Relaxed structures from a DFT study of B on Si's site next to a vacancy of Si in Si (Fd-3m)

They can include metastable forms and reference structures, such as a clean host or a free molecule. Learned potentials proposed many of the starting structures, and made any amorphous part.

A periodic cell (BSi254, charge +1), relaxed in r2SCAN:
255
Lattice="-10.8885 10.8885 10.8885 10.8885 -10.8885 10.8885 10.8885 10.8885 -10.8885" pbc="T T T"
Si 10.945 8.216 -8.195
Si 9.561 6.837 -6.808
Si 9.499 12.263 -6.794
Si 10.899 5.453 -5.455
Si 8.173 8.173 -5.453
Si 5.446 5.435 -5.434
Si 8.149 13.622 -5.433
Si 4.087 4.062 -4.064
Si 9.531 4.09 -4.087
Si 14.975 4.104 -4.105
Si 6.81 6.804 -4.085
Si 12.252 6.837 -4.118
Si 4.08 9.525 -4.082
Si 9.531 9.525 -4.088
Si 6.797 12.248 -4.081
Si 4.083 14.978 -4.077
Si 5.438 2.691 -2.689
Si 10.886 2.725 -2.724
Si 16.334 2.734 -2.732
Si 2.727 5.422 -2.703
Si 8.167 5.441 -2.723
Si 13.615 5.465 -2.744
Si 5.447 8.166 -2.725
Si 10.897 8.173 -2.729
Si 8.169 10.895 -2.725
Si 5.439 13.609 -2.721
Si 2.721 16.342 -2.713
Si 9.521 1.361 -1.359
Si 14.972 1.369 -1.37
Si 6.803 4.074 -1.359
Si 12.246 4.095 -1.376
Si 4.084 6.803 -1.361
Si 9.529 6.804 -1.367
Si 6.807 9.525 -1.363
Si 4.079 12.248 -1.36
Si 9.525 12.248 -1.353
Si 1.361 14.978 -1.359
Si 6.809 14.963 -1.365
Si 1.364 4.048 -1.33
Si 10.888 0.002 -0.001
Si 8.133 2.691 0.006
Si 13.61 2.73 -0.01
Si 0.008 5.436 0.005
Si 5.447 5.443 -0.003
Si 10.878 5.435 -0.002
Si 2.72 8.168 -0.005
Si 8.169 8.166 -0.003
Si 13.609 8.162 0.003
Si 5.445 10.889 -0.001
Si 2.721 13.611 -0.001
Si 8.164 13.609 0.005
Si 0.031 16.367 0.005
Si 0.059 -0.025 0.051
Si 2.747 2.663 0.05
Si 1.431 17.737 1.348
Si 14.971 -1.362 1.36
Si 20.412 -1.36 1.36
Si 6.762 1.292 1.35
Si 12.248 1.366 1.357
Si 17.689 1.359 1.36
Si -1.357 4.078 1.358
Si 4.083 4.084 1.361
Si 9.508 4.062 1.357
Si 14.969 4.084 1.359
Si 1.363 6.807 1.361
Si 6.805 6.803 1.36
Si 12.242 6.798 1.36
Si -1.361 9.529 1.359
Si 4.084 9.526 1.36
Si 9.526 9.525 1.363
Si 6.804 12.248 1.365
Si 1.357 12.251 1.357
Si -1.339 14.992 1.357
Si 4.086 14.972 1.358
Si 1.379 1.344 1.46
Si 10.888 -2.722 2.723
Si 8.167 -0.003 2.719
Si 13.609 0 2.722
Si 19.051 0.001 2.722
Si 5.394 2.663 2.697
Si 10.887 2.722 2.721
Si 16.329 2.722 2.72
Si -2.719 5.441 2.729
Si 2.721 5.445 2.723
Si 8.146 5.422 2.717
Si 13.608 5.444 2.721
Si 0.001 8.169 2.72
Si 5.449 8.168 2.723
Si 10.88 8.157 2.722
Si -2.721 10.891 2.721
Si 2.722 10.889 2.722
Si 8.167 10.888 2.724
Si 0 13.613 2.721
Si 5.444 13.612 2.723
Si 2.725 16.333 2.718
Si -2.701 16.353 2.717
Si 0.002 2.719 2.758
Si 6.762 -1.372 4.014
Si 9.521 -4.08 4.082
Si 14.972 -4.091 4.091
Si 12.248 -1.365 4.087
Si 17.689 -1.361 4.081
Si 1.369 -1.271 4.074
Si 3.983 1.344 4.065
Si 9.528 1.356 4.078
Si 14.969 1.363 4.085
Si 6.774 4.048 4.08
Si 1.348 4.109 4.096
Si 12.247 4.084 4.084
Si 17.685 4.085 4.082
Si -1.364 6.813 4.082
Si 4.083 6.807 4.081
Si 9.515 6.791 4.086
Si 14.968 6.806 4.082
Si 1.359 9.529 4.085
Si 6.812 9.526 4.09
Si 12.245 9.523 4.084
Si -1.362 12.252 4.084
Si 4.087 12.251 4.087
Si -4.069 14.984 4.086
Si 1.366 14.971 4.078
Si 5.439 -5.41 5.413
Si 10.885 -5.445 5.447
Si 2.75 -2.672 5.387
Si 8.133 -2.716 5.413
Si 0 0.041 5.443
Si 5.393 -0.025 5.384
Si 10.887 -0.001 5.444
Si 16.328 -0.002 5.444
Si 2.685 2.72 5.442
Si 8.158 2.712 5.434
Si 13.608 2.726 5.448
Si 5.439 5.435 5.436
Si 10.885 5.443 5.447
Si 16.327 5.446 5.442
Si -2.724 8.172 5.442
Si 2.724 8.169 5.443
Si -5.444 10.89 5.444
Si -0.004 10.891 5.448
Si -2.721 13.614 5.447
Si 2.723 13.613 5.444
Si 13.61 -2.732 5.452
Si -0.011 5.461 5.455
Si 8.175 8.164 5.454
Si 5.453 10.889 5.452
Si 9.53 -6.809 6.811
Si 6.803 -4.08 6.796
Si 12.246 -4.098 6.817
Si 4.084 -1.36 6.809
Si 9.508 -1.365 6.784
Si 1.35 1.374 6.833
Si 6.774 1.358 6.77
Si 12.247 1.362 6.807
Si -1.366 4.088 6.809
Si 4.086 4.078 6.801
Si 9.521 4.08 6.802
Si -4.08 6.802 6.797
Si 1.362 6.813 6.807
Si 6.806 6.8 6.803
Si 12.25 6.808 6.811
Si -6.802 9.525 6.804
Si -1.367 9.528 6.811
Si 4.085 9.529 6.805
Si 9.548 9.523 6.824
Si -4.085 12.25 6.811
Si 1.36 12.252 6.806
Si 6.819 12.253 6.817
Si 8.146 -0.005 8.145
Si 8.167 -5.445 8.163
Si 5.448 -2.725 8.166
Si 10.878 -2.725 8.157
Si 2.721 0.001 8.17
Si 13.608 -0.001 8.166
Si -0.012 2.733 8.183
Si 5.439 2.714 8.159
Si 10.886 2.725 8.165
Si -2.724 5.447 8.168
Si 2.715 5.441 8.163
Si 8.169 5.443 8.165
Si -5.437 8.16 8.158
Si 0.002 8.172 8.167
Si 5.444 8.163 8.162
Si 10.919 8.173 8.199
Si -8.163 10.885 8.166
Si -2.732 10.89 8.175
Si 2.723 10.891 8.165
Si 8.187 10.884 8.186
Si 6.81 -6.806 9.525
Si 4.084 -4.082 9.526
Si 9.529 -4.089 9.526
Si 1.363 -1.361 9.532
Si 6.805 -1.362 9.526
Si 12.242 -1.362 9.52
Si 4.084 1.359 9.531
Si 9.515 1.364 9.513
Si 1.362 4.085 9.536
Si 6.807 4.082 9.522
Si -6.786 6.812 9.533
Si -1.353 6.802 9.523
Si 4.085 6.802 9.524
Si 9.536 6.808 9.529
Si -4.09 9.51 9.534
Si 1.363 9.531 9.528
Si 6.806 9.526 9.527
Si 9.562 -9.53 9.558
Si -9.459 9.516 9.57
Si -6.795 12.18 9.57
Si 8.174 -8.174 10.893
Si 5.447 -5.447 10.888
Si 8.17 -2.725 10.888
Si 0 -0.002 10.892
Si 5.45 0.001 10.891
Si 10.881 0 10.879
Si 2.724 2.722 10.892
Si 8.176 2.733 10.887
Si -5.437 5.437 10.881
Si 0.002 5.446 10.893
Si 5.445 5.441 10.885
Si -2.714 8.16 10.881
Si 2.721 8.165 10.886
Si 8.166 8.164 10.885
Si 5.441 10.89 10.883
Si -8.011 8.261 10.982
Si -5.54 10.735 10.983
B -6.495 9.217 11.938
Si 6.808 -4.086 12.247
Si 4.084 -1.362 12.25
Si 6.814 1.369 12.249
Si -1.368 4.09 12.249
Si -4.089 6.812 12.23
Si 6.807 6.806 12.249
Si -1.36 9.525 12.246
Si 1.359 1.363 12.252
Si 4.085 4.084 12.252
Si 1.363 6.806 12.253
Si -5.538 8.262 13.455
Si 5.446 -2.724 13.612
Si 2.722 0 13.612
Si -0.005 2.726 13.613
Si 5.454 2.73 13.611
Si 2.722 5.443 13.613
Si -2.732 5.454 13.611
Si 5.441 8.162 13.612
Si -6.793 6.849 14.901
Si 6.804 -1.357 14.97
Si -1.363 1.362 14.973
Si 4.087 1.365 14.973
Si -4.086 4.09 14.971
Si 1.36 4.085 14.973
Si 2.721 -2.722 16.333
Si -0.001 -0.001 16.334
Si -2.721 2.725 16.335
Si 2.723 2.722 16.334
Si 1.365 1.356 17.693
Si 0.009 2.712 19.063

A periodic cell (BSi254, charge +1), relaxed in HSE06:
255
Lattice="-10.8781 10.8781 10.8781 10.8781 -10.8781 10.8781 10.8781 10.8781 -10.8781" pbc="T T T"
Si 9.518 9.52 -9.515
Si 10.876 8.157 -8.156
Si 8.157 10.881 -8.156
Si 9.514 6.795 -6.796
Si 6.799 9.519 -6.796
Si 10.876 5.438 -5.437
Si 8.157 8.158 -5.437
Si 5.446 10.879 -5.431
Si 9.514 4.08 -4.076
Si 14.959 4.089 -4.068
Si 6.799 6.796 -4.076
Si 12.238 6.799 -4.078
Si 4.089 9.517 -4.071
Si 9.518 9.519 -4.078
Si 6.808 12.24 -4.068
Si 10.875 2.735 -2.707
Si 16.322 2.721 -2.721
Si 8.162 5.443 -2.713
Si 13.601 5.461 -2.7
Si 5.454 8.156 -2.706
Si 10.882 8.163 -2.72
Si 2.722 10.876 -2.719
Si 8.18 10.882 -2.7
Si 5.44 13.603 -2.722
Si 4.082 1.363 -1.36
Si 6.799 4.08 -1.364
Si 4.081 6.787 -1.37
Si 9.528 6.809 -1.351
Si 1.36 9.516 -1.361
Si 4.08 12.241 -1.363
Si 1.358 20.395 -1.355
Si 12.241 4.102 -1.339
Si 6.822 9.522 -1.338
Si 0.001 0.001 0.004
Si 5.438 0.001 -0.002
Si 16.319 0.003 -0.002
Si 2.72 2.719 -0.002
Si 8.159 2.725 -0.002
Si 13.598 2.721 0
Si 5.444 5.441 -0.002
Si 10.88 5.476 0.033
Si 2.72 8.15 -0.008
Si 8.196 8.162 0.035
Si 0.001 10.874 0.001
Si 5.44 10.879 0
Si 2.721 13.6 -0.003
Si 0.001 16.314 0.009
Si 1.358 6.79 1.349
Si 4.084 -1.361 1.362
Si 1.357 1.365 1.362
Si 6.801 1.362 1.358
Si 12.235 1.357 1.354
Si 17.68 1.361 1.357
Si 4.081 4.083 1.358
Si 9.526 4.087 1.365
Si 14.96 4.078 1.356
Si 6.806 6.807 1.365
Si 12.268 6.856 1.41
Si -1.361 9.516 1.36
Si 4.076 9.517 1.354
Si 9.579 9.547 1.413
Si 1.358 12.239 1.358
Si 6.798 12.241 1.356
Si -1.359 14.955 1.365
Si 4.08 14.961 1.356
Si 1.361 17.678 1.363
Si 16.315 -2.718 2.723
Si 2.719 0.001 2.719
Si 8.157 -0.003 2.716
Si 13.597 0 2.719
Si -0.009 2.728 2.718
Si 5.441 2.722 2.717
Si 10.879 2.715 2.718
Si 16.316 2.721 2.719
Si 2.716 5.438 2.717
Si 8.162 5.443 2.717
Si 13.597 5.433 2.719
Si -0.001 8.154 2.715
Si 5.434 8.16 2.718
Si 2.719 10.879 2.718
Si 8.153 10.877 2.72
Si 0.001 13.596 2.723
Si 5.44 13.597 2.718
Si 2.721 16.316 2.722
Si 10.889 8.164 2.82
Si 14.957 -4.08 4.081
Si 1.359 -1.36 4.081
Si 6.799 -1.362 4.078
Si 12.237 -1.361 4.079
Si -1.369 1.37 4.08
Si 4.08 1.361 4.08
Si 9.518 1.355 4.077
Si 14.962 1.357 4.081
Si 1.356 4.08 4.078
Si 6.801 4.082 4.085
Si 12.236 4.075 4.08
Si -1.363 6.799 4.078
Si 4.074 6.799 4.077
Si 9.515 6.795 4.125
Si 1.357 9.518 4.079
Si 6.793 9.517 4.08
Si -1.361 12.238 4.081
Si 4.076 12.243 4.08
Si 1.36 14.958 4.082
Si 2.723 -2.724 5.439
Si 8.157 -2.722 5.44
Si 13.601 -2.72 5.443
Si -0.005 0.004 5.439
Si 5.437 -0.004 5.437
Si 10.876 -0.003 5.44
Si -2.734 2.735 5.441
Si 2.714 2.718 5.437
Si 8.155 2.71 5.437
Si 13.598 2.715 5.437
Si -0.003 5.438 5.44
Si 5.429 5.436 5.437
Si -2.72 8.163 5.434
Si 2.716 8.157 5.44
Si 13.491 8.168 5.425
Si 10.877 10.79 5.441
Si -0.001 10.882 5.443
Si 5.434 10.879 5.437
Si -2.726 13.595 5.439
Si 2.72 13.606 5.447
Si 10.863 5.406 5.453
Si 8.126 8.144 5.452
Si 6.799 -4.082 6.802
Si 12.238 -4.081 6.799
Si 4.078 -1.362 6.799
Si 9.514 -1.362 6.802
Si 1.357 1.36 6.799
Si 6.796 1.353 6.797
Si 12.239 1.356 6.798
Si -1.364 4.08 6.802
Si 4.073 4.077 6.797
Si 9.504 4.059 6.812
Si 14.951 4.087 6.79
Si -4.089 6.809 6.788
Si 1.356 6.795 6.802
Si 6.779 6.786 6.812
Si 12.192 6.796 6.801
Si -1.363 9.519 6.798
Si 4.074 9.52 6.798
Si 9.512 9.471 6.804
Si -4.114 12.232 6.767
Si 1.358 12.248 6.807
Si 6.805 12.232 6.791
Si 13.601 -5.459 8.137
Si 5.442 2.723 8.149
Si -5.476 8.162 8.119
Si -2.741 10.882 8.136
Si -5.442 13.595 8.149
Si 8.162 -5.446 8.155
Si 5.436 -2.719 8.164
Si 10.876 -2.722 8.16
Si 2.722 0.003 8.157
Si 8.152 0 8.165
Si -0.001 2.717 8.164
Si 10.879 2.71 8.162
Si -2.728 5.443 8.154
Si 2.718 5.433 8.164
Si 8.153 5.434 8.164
Si 13.599 5.443 8.154
Si 10.864 8.144 8.19
Si -0.003 8.158 8.159
Si 5.429 8.16 8.161
Si -8.159 10.877 8.163
Si 2.716 10.881 8.159
Si 8.161 10.881 8.155
Si 6.799 -6.795 9.518
Si 12.242 -6.82 9.495
Si 9.514 -4.082 9.517
Si 1.362 -1.357 9.517
Si 6.789 -1.361 9.527
Si 4.086 1.368 9.508
Si 9.52 1.354 9.52
Si -4.077 4.08 9.517
Si 1.357 4.07 9.527
Si 6.795 4.076 9.521
Si 12.231 4.082 9.515
Si -6.806 6.807 9.51
Si -1.364 6.796 9.517
Si 4.072 6.801 9.52
Si 9.505 6.786 9.538
Si -4.103 9.522 9.494
Si 1.356 9.519 9.517
Si 6.8 9.512 9.516
Si -1.372 12.24 9.508
Si 4.081 12.239 9.515
Si 4.073 -4.048 9.552
Si -1.329 1.354 9.552
Si 8.159 -8.157 10.872
Si 10.875 -5.452 10.863
Si 5.436 -5.43 10.88
Si 8.152 -2.72 10.88
Si 2.731 -2.649 10.92
Si 0.071 0.012 10.921
Si 5.433 0.021 10.882
Si -2.711 2.717 10.88
Si 2.74 2.715 10.882
Si 8.167 2.723 10.874
Si -5.438 5.441 10.872
Si -0.001 5.434 10.88
Si 5.442 5.449 10.874
Si -8.158 8.16 10.882
Si -2.734 8.156 10.861
Si 2.714 8.161 10.879
Si 8.155 8.16 10.887
Si -0.009 10.879 10.87
Si 9.506 -6.789 12.236
Si 6.764 -4.048 12.244
Si 6.808 1.367 12.23
Si -1.329 4.046 12.243
Si 4.086 4.089 12.23
Si -4.071 6.787 12.235
Si 1.357 6.798 12.237
Si 6.796 6.801 12.244
Si -1.37 9.517 12.227
Si 4.08 9.517 12.236
Si 3.989 -1.206 12.327
Si 1.513 1.27 12.327
B 3.034 0.316 13.282
Si 8.137 -5.417 13.593
Si 5.395 -2.649 13.585
Si 8.159 0.003 13.595
Si 0.071 2.678 13.585
Si 5.434 2.715 13.577
Si -2.699 5.419 13.593
Si 2.722 5.44 13.594
Si 8.152 5.433 13.598
Si -5.432 8.15 13.596
Si -0.005 8.158 13.593
Si 3.989 1.27 14.803
Si 4.026 -4.021 14.927
Si -1.304 1.311 14.926
Si 6.776 -6.775 14.953
Si 6.799 -1.357 14.954
Si -4.057 4.058 14.953
Si 1.362 4.081 14.954
Si 6.789 4.07 14.959
Si -6.79 6.79 14.958
Si -1.361 6.797 14.956
Si 5.395 0.012 16.246
Si 2.731 2.678 16.245
Si 5.403 -5.402 16.314
Si -2.684 2.687 16.315
Si -5.425 5.426 16.32
Si 0.004 5.44 16.312
Si 5.436 5.433 16.317
Si 4.024 -1.331 17.615
Si 1.391 1.311 17.621
Si 4.073 4.046 17.645
Si -1.35 4.071 17.667
Si 0.001 2.687 19.001
Si -1.353 1.354 20.389

A periodic cell (BSi254, net moment 1 μB), relaxed in r2SCAN:
255
Lattice="-10.8885 10.8885 10.8885 10.8885 -10.8885 10.8885 10.8885 10.8885 -10.8885" pbc="T T T"
Si 8.172 10.885 -8.166
Si 9.525 6.801 -6.803
Si 6.81 9.526 -6.802
Si 5.443 5.444 -5.439
Si 10.885 5.439 -5.441
Si 8.169 8.165 -5.438
Si 13.604 8.165 -5.443
Si 5.456 10.886 -5.432
Si 9.519 4.08 -4.078
Si 14.969 4.095 -4.072
Si 6.811 6.804 -4.073
Si 12.245 6.804 -4.078
Si 4.106 9.523 -4.061
Si 9.531 9.528 -4.075
Si 6.819 12.247 -4.065
Si 10.884 2.729 -2.714
Si 16.335 2.724 -2.724
Si 8.173 5.45 -2.707
Si 13.61 5.462 -2.701
Si 5.482 8.168 -2.686
Si 10.893 8.169 -2.713
Si 2.729 10.884 -2.716
Si 8.194 10.89 -2.691
Si 5.445 13.614 -2.724
Si 1.361 4.089 -1.362
Si 6.803 4.079 -1.366
Si 4.093 6.796 -1.364
Si 1.364 9.524 -1.357
Si 4.092 12.248 -1.359
Si 4.069 17.702 -1.389
Si 12.251 4.094 -1.345
Si 9.542 6.812 -1.337
Si 6.865 9.524 -1.303
Si 16.331 -0.001 0.001
Si 2.723 2.719 -0.013
Si 8.166 2.725 -0.003
Si 13.61 2.708 -0.009
Si -0.003 5.449 0.002
Si 5.461 5.449 0.004
Si 10.901 5.465 0.032
Si 2.728 8.16 -0.001
Si 0.001 10.881 0.007
Si 5.46 10.888 0.009
Si 2.725 13.616 -0.009
Si 0 16.332 -0.002
Si 2.717 19.057 -0.011
Si 8.265 8.182 0.095
Si 14.984 4.053 1.347
Si 14.969 -1.363 1.362
Si 1.359 1.366 1.356
Si 6.802 1.359 1.351
Si 12.244 1.351 1.354
Si 17.701 1.354 1.359
Si 4.089 4.082 1.354
Si 9.535 4.085 1.365
Si 1.361 6.807 1.363
Si 6.832 6.813 1.374
Si 12.28 6.826 1.413
Si -1.366 9.526 1.367
Si 4.09 9.525 1.362
Si 6.83 12.237 1.371
Si 1.362 12.253 1.358
Si -1.359 14.972 1.362
Si 4.089 14.971 1.354
Si 1.365 17.692 1.357
Si -1.355 20.415 1.358
Si 9.698 9.516 1.524
Si 16.334 -2.72 2.725
Si 2.722 0.002 2.718
Si 8.159 -0.005 2.714
Si 13.607 -0.004 2.724
Si -0.007 2.729 2.719
Si 5.452 2.727 2.719
Si 10.889 2.712 2.721
Si 16.34 2.708 2.722
Si 2.724 5.441 2.718
Si 13.629 5.403 2.702
Si 8.197 5.459 2.732
Si -0.002 8.166 2.727
Si 5.455 8.169 2.726
Si 2.726 10.891 2.721
Si 8.205 10.88 2.742
Si 0 13.609 2.724
Si 5.456 13.607 2.72
Si 2.725 16.329 2.72
Si 0.001 19.051 2.72
Si 11.14 8.175 2.986
Si 4.08 -4.082 4.082
Si 9.523 -4.082 4.08
Si 14.974 -4.081 4.086
Si 1.358 -1.358 4.083
Si 6.8 -1.364 4.079
Si 12.246 -1.365 4.086
Si -1.366 1.368 4.084
Si 4.085 1.364 4.081
Si 9.524 1.351 4.079
Si 14.977 1.352 4.088
Si 1.359 4.083 4.082
Si 6.82 4.09 4.086
Si 12.25 4.071 4.081
Si 17.675 4.095 4.081
Si -1.368 6.804 4.086
Si 4.087 6.804 4.078
Si 9.575 6.812 4.118
Si 14.916 6.827 4.051
Si 1.361 9.53 4.085
Si 6.82 9.526 4.088
Si -1.367 12.25 4.084
Si 4.087 12.254 4.084
Si 1.361 14.972 4.084
Si 13.343 8.177 5.191
Si 5.442 -5.44 5.446
Si 10.889 -5.436 5.443
Si 8.161 -2.722 5.444
Si -0.004 0.004 5.447
Si 5.436 -0.007 5.443
Si 10.883 -0.005 5.448
Si -2.732 2.73 5.447
Si 2.719 2.721 5.444
Si 8.158 2.704 5.443
Si 13.611 2.712 5.443
Si -0.004 5.44 5.447
Si 5.445 5.443 5.443
Si 16.299 5.467 5.43
Si -2.733 8.169 5.438
Si 2.723 8.162 5.442
Si -0.004 10.892 5.447
Si 5.451 10.89 5.441
Si -2.738 13.604 5.445
Si 2.724 13.617 5.45
Si 13.62 -2.72 5.455
Si 10.865 5.392 5.466
Si 8.172 8.159 5.452
Si 10.866 10.895 5.466
Si 9.527 -6.795 6.805
Si 6.799 -4.079 6.81
Si 12.252 -4.082 6.808
Si 4.076 -1.363 6.809
Si 9.52 -1.365 6.812
Si 1.359 1.362 6.81
Si 6.797 1.35 6.805
Si 12.253 1.351 6.807
Si 9.51 4.046 6.821
Si -1.367 4.081 6.813
Si 4.081 4.084 6.802
Si 14.965 4.086 6.797
Si -4.11 6.813 6.789
Si 1.358 6.802 6.806
Si 6.806 6.8 6.807
Si 12.213 6.813 6.757
Si -1.371 9.528 6.8
Si 4.086 9.527 6.798
Si 9.524 9.527 6.807
Si -4.136 12.233 6.765
Si 1.36 12.256 6.809
Si 6.811 12.254 6.8
Si 13.599 5.46 8.135
Si -5.541 8.182 8.067
Si -2.755 10.89 8.137
Si 10.889 -8.157 8.158
Si 13.617 -5.457 8.152
Si 8.164 -5.439 8.167
Si 5.436 -2.721 8.175
Si 10.888 -2.722 8.171
Si 2.72 0.001 8.173
Si 8.155 -0.002 8.176
Si -0.002 2.716 8.181
Si 5.445 2.724 8.16
Si 10.889 2.704 8.174
Si 2.722 5.439 8.171
Si 8.164 5.436 8.168
Si -2.739 5.45 8.158
Si -0.007 8.165 8.162
Si 5.445 8.168 8.163
Si 10.879 8.159 8.16
Si 2.721 10.884 8.159
Si 8.163 10.893 8.169
Si -5.452 13.606 8.154
Si 9.531 -9.523 9.521
Si 6.804 -6.801 9.527
Si 9.522 -4.079 9.533
Si 1.366 -1.363 9.541
Si 6.789 -1.362 9.542
Si 4.085 1.369 9.525
Si 9.527 1.35 9.535
Si -4.079 4.08 9.528
Si 1.358 4.077 9.538
Si 6.802 4.081 9.529
Si 12.246 4.091 9.512
Si -1.372 6.804 9.52
Si 4.082 6.81 9.524
Si 9.525 6.8 9.527
Si -4.143 9.524 9.467
Si 1.356 9.526 9.521
Si 6.803 9.527 9.529
Si 12.243 9.526 9.512
Si -6.817 12.237 9.502
Si -1.38 12.246 9.512
Si 4.085 12.242 9.519
Si 4.075 -4.055 9.563
Si -1.323 1.344 9.579
Si -2.759 8.167 10.85
Si 8.167 -8.164 10.886
Si 5.441 -5.442 10.89
Si 2.73 -2.67 10.94
Si 8.157 -2.721 10.895
Si 5.43 0.017 10.901
Si -2.71 2.718 10.895
Si 2.737 2.722 10.9
Si 8.171 2.724 10.887
Si -5.449 5.449 10.871
Si -0.006 5.444 10.888
Si 5.448 5.456 10.884
Si 2.718 8.168 10.886
Si 8.168 8.168 10.887
Si -5.455 10.888 10.872
Si -0.014 10.885 10.875
Si 0.076 -0.002 10.96
Si 6.807 1.369 12.246
Si 4.088 4.099 12.243
Si -4.082 6.796 12.239
Si 1.357 6.808 12.246
Si -6.807 9.525 12.242
Si -1.384 9.523 12.225
Si 9.514 -6.793 12.251
Si 6.768 -4.055 12.256
Si 3.981 -1.213 12.35
Si -1.33 4.055 12.257
Si 6.808 6.81 12.25
Si 1.513 1.274 12.353
B 3.034 0.315 13.297
Si 8.143 -5.426 13.61
Si 5.39 -2.67 13.601
Si 8.159 0.001 13.612
Si 0.06 2.687 13.609
Si 5.431 2.722 13.594
Si -2.709 5.431 13.603
Si 8.16 5.439 13.609
Si 2.722 5.451 13.61
Si -5.444 8.16 13.604
Si -0.012 8.168 13.6
Si 3.979 1.274 14.818
Si 6.79 -1.363 14.965
Si -1.338 1.366 14.978
Si -4.082 4.088 14.971
Si 1.361 4.092 14.971
Si 6.793 4.077 14.974
Si 5.371 -0.002 16.256
Si -2.714 2.731 16.331
Si 2.723 2.687 16.272
Si 3.919 -1.372 17.522
Si 1.353 1.366 17.67
Si 4.074 4.055 17.662
Si 2.701 -0.008 19.016
Si 0.002 0.002 21.77
